Relaxed structures from a DFT study of a single Al adatom on Al(111) with In in a quarter of its top layer

They can include metastable forms and reference structures, such as a clean host or a free molecule. Learned potentials proposed many of the starting structures, and made any amorphous part.

A clean slab (Al60In4), relaxed in r2SCAN+rVV10 with the first 32 atoms held:
64
Lattice="11.284 0 0 5.642 9.7722 0 0 0 22.4" pbc="T T F"
Al 1.411 0.814 2
Al 4.232 0.814 2
Al 7.053 0.814 2
Al 9.874 0.814 2
Al 2.821 3.257 2
Al 5.642 3.257 2
Al 8.463 3.257 2
Al 11.284 3.257 2
Al 4.232 5.701 2
Al 7.053 5.701 2
Al 9.874 5.701 2
Al 12.695 5.701 2
Al 5.642 8.144 2
Al 8.463 8.144 2
Al 11.284 8.144 2
Al 14.105 8.144 2
Al 2.821 1.629 4.303
Al 5.642 1.629 4.303
Al 8.463 1.629 4.303
Al 11.284 1.629 4.303
Al 4.232 4.072 4.303
Al 7.053 4.072 4.303
Al 9.874 4.072 4.303
Al 12.695 4.072 4.303
Al 5.642 6.515 4.303
Al 8.463 6.515 4.303
Al 11.284 6.515 4.303
Al 14.105 6.515 4.303
Al 7.053 8.958 4.303
Al 9.874 8.958 4.303
Al 12.695 8.958 4.303
Al 15.515 8.958 4.303
Al 0.014 0.008 6.596
Al 2.807 0.008 6.596
Al 5.656 0.008 6.596
Al 8.449 0.008 6.596
Al 1.411 2.427 6.596
Al 4.231 2.443 6.595
Al 7.052 2.427 6.596
Al 9.873 2.443 6.595
Al 2.835 4.894 6.596
Al 5.628 4.894 6.596
Al 8.477 4.894 6.596
Al 11.27 4.894 6.596
Al 4.231 7.313 6.596
Al 7.053 7.329 6.595
Al 9.874 7.313 6.596
Al 12.695 7.329 6.595
Al 4.231 0.808 8.888
Al 9.874 0.808 8.888
Al 2.815 3.261 8.888
Al 5.648 3.261 8.888
Al 8.457 3.261 8.888
Al 11.29 3.261 8.888
Al 7.053 5.694 8.888
Al 12.695 5.694 8.888
Al 5.636 8.147 8.888
Al 8.469 8.147 8.888
Al 11.278 8.147 8.888
Al 14.111 8.147 8.888
In 1.411 0.814 10.053
In 7.053 0.814 10.053
In 4.232 5.701 10.053
In 9.874 5.701 10.053

A clean slab (Al60In4), relaxed in PBEsol with the first 32 atoms held:
64
Lattice="11.3542 0 0 5.6771 9.833 0 0 0 22.5393" pbc="T T F"
Al 1.419 0.819 2.012
Al 4.258 0.819 2.012
Al 7.096 0.819 2.012
Al 9.935 0.819 2.012
Al 2.839 3.278 2.012
Al 5.677 3.278 2.012
Al 8.516 3.278 2.012
Al 11.354 3.278 2.012
Al 4.258 5.736 2.012
Al 7.096 5.736 2.012
Al 9.935 5.736 2.012
Al 12.774 5.736 2.012
Al 5.677 8.194 2.012
Al 8.516 8.194 2.012
Al 11.354 8.194 2.012
Al 14.193 8.194 2.012
Al 2.838 1.639 4.33
Al 5.677 1.639 4.33
Al 8.516 1.639 4.33
Al 11.354 1.639 4.33
Al 4.258 4.097 4.33
Al 7.096 4.097 4.33
Al 9.935 4.097 4.33
Al 12.774 4.097 4.33
Al 5.677 6.555 4.33
Al 8.516 6.555 4.33
Al 11.354 6.555 4.33
Al 14.193 6.555 4.33
Al 7.096 9.014 4.33
Al 9.935 9.014 4.33
Al 12.774 9.014 4.33
Al 15.612 9.014 4.33
Al 0.015 0.009 6.636
Al 2.823 0.009 6.636
Al 5.692 0.009 6.636
Al 8.5 0.009 6.636
Al 1.419 2.441 6.636
Al 7.096 2.441 6.636
Al 4.258 2.458 6.623
Al 9.935 2.458 6.623
Al 2.854 4.925 6.636
Al 5.662 4.925 6.636
Al 8.531 4.925 6.636
Al 11.339 4.925 6.636
Al 4.258 7.357 6.636
Al 7.096 7.375 6.623
Al 9.935 7.357 6.636
Al 12.774 7.375 6.623
Al 4.258 0.814 8.927
Al 9.935 0.814 8.927
Al 2.834 3.28 8.927
Al 5.681 3.28 8.927
Al 8.511 3.28 8.927
Al 11.359 3.28 8.927
Al 7.096 5.731 8.927
Al 12.774 5.731 8.927
Al 5.673 8.197 8.927
Al 8.52 8.197 8.927
Al 11.35 8.197 8.927
Al 14.197 8.197 8.927
In 1.419 0.819 9.874
In 7.096 0.819 9.874
In 4.258 5.736 9.874
In 9.935 5.736 9.874

A clean slab (Al60In4), relaxed in RPBE with the first 32 atoms held:
64
Lattice="11.4993 0 0 5.7497 9.9587 0 0 0 22.8274" pbc="T T F"
Al 1.437 0.83 2.038
Al 4.312 0.83 2.038
Al 7.187 0.83 2.038
Al 10.062 0.83 2.038
Al 2.875 3.32 2.038
Al 5.75 3.32 2.038
Al 8.625 3.32 2.038
Al 11.499 3.32 2.038
Al 4.312 5.809 2.038
Al 7.187 5.809 2.038
Al 10.062 5.809 2.038
Al 12.937 5.809 2.038
Al 5.75 8.299 2.038
Al 8.624 8.299 2.038
Al 11.499 8.299 2.038
Al 14.374 8.299 2.038
Al 2.875 1.66 4.385
Al 5.75 1.66 4.385
Al 8.625 1.66 4.385
Al 11.499 1.66 4.385
Al 4.312 4.149 4.385
Al 7.187 4.149 4.385
Al 10.062 4.149 4.385
Al 12.937 4.149 4.385
Al 5.75 6.639 4.385
Al 8.624 6.639 4.385
Al 11.499 6.639 4.385
Al 14.374 6.639 4.385
Al 7.187 9.129 4.385
Al 10.062 9.129 4.385
Al 12.937 9.129 4.385
Al 15.812 9.129 4.385
Al 0.019 0.011 6.71
Al 2.856 0.011 6.71
Al 5.769 0.011 6.71
Al 8.605 0.011 6.71
Al 1.437 2.468 6.71
Al 4.312 2.49 6.693
Al 7.187 2.468 6.71
Al 10.062 2.49 6.693
Al 2.894 4.99 6.71
Al 5.731 4.99 6.71
Al 8.644 4.99 6.71
Al 11.48 4.99 6.71
Al 4.312 7.447 6.71
Al 10.062 7.447 6.71
Al 7.187 7.469 6.693
Al 12.937 7.469 6.693
Al 4.312 0.828 9.026
Al 10.062 0.828 9.026
Al 2.873 3.321 9.026
Al 5.751 3.321 9.026
Al 8.623 3.321 9.026
Al 11.501 3.321 9.026
Al 7.187 5.808 9.026
Al 12.937 5.808 9.026
Al 5.748 8.3 9.026
Al 8.626 8.3 9.026
Al 11.498 8.3 9.026
Al 14.376 8.3 9.026
In 1.437 0.83 10.387
In 7.187 0.83 10.387
In 4.312 5.809 10.387
In 10.062 5.809 10.387
